Relaxed crystal structures

TaIrGe (F-43m), relaxed in PBEsol:
{"group": "F-43m", "cell": {"a": 5.961}, "sites": [["Ta", "4a", 0, 0, 0], ["Ir", "4c", 0.25, 0.25, 0.25], ["Ge", "4b", 0.5, 0.5, 0.5]]}

TaPdPt (Ama2), relaxed in r2SCAN:
{"group": "Ama2", "cell": {"a": 4.76, "b": 4.781, "c": 8.414}, "sites": [["Ta", "4b", 0.25, 0.237, 0], ["Pd", "4b", 0.25, 0.2288, 0.3324], ["Pt", "4b", 0.25, 0.2281, 0.6571]]}

TaRhPt (Ama2), relaxed in r2SCAN:
{"group": "Ama2", "cell": {"a": 4.624, "b": 4.778, "c": 8.47}, "sites": [["Ta", "4b", 0.25, 0.2222, 0], ["Rh", "4b", 0.25, 0.196, 0.3429], ["Pt", "4b", 0.25, 0.1988, 0.6684]]}

TaNiPt (P3112), relaxed in r2SCAN:
{"group": "P3_112", "cell": {"a": 4.701, "c": 6.817}, "sites": [["Ta", "3a", 0.477, 0.523, "1/3"], ["Ni", "3a", 0.803, 0.197, "1/3"], ["Pt", "3a", 0.1331, 0.8669, "1/3"]]}

TaNiPt (Pbcm), relaxed in r2SCAN:
{"group": "Pbcm", "cell": {"a": 8.142, "b": 4.662, "c": 4.634}, "sites": [["Ta", "4d", 0.234, 0.5114, 0.25], ["Ni", "4d", 0.0731, 0.0308, 0.25], ["Pt", "4d", 0.3983, 0.0174, 0.25]]}

TaNiPt (P21/m), relaxed in r2SCAN:
{"group": "P2_1/m", "cell": {"a": 4.727, "b": 4.639, "c": 4.641, "beta": 120.13}, "sites": [["Ta", "2e", 0.2362, 0.25, 0.2307], ["Ni", "2e", 0.5419, 0.25, 0.8847], ["Pt", "2e", 0.8746, 0.25, 0.5586]]}

TaNiPt (Pmma), relaxed in r2SCAN:
{"group": "Pmma", "cell": {"a": 4.6, "b": 8.201, "c": 4.64}, "sites": [["Ta", "2e", 0.25, 0, 0.2314], ["Ta", "2f", 0.25, 0.5, 0.7391], ["Pt", "4k", 0.25, 0.1736, 0.7207], ["Ni", "4k", 0.25, 0.3457, 0.2234]]}
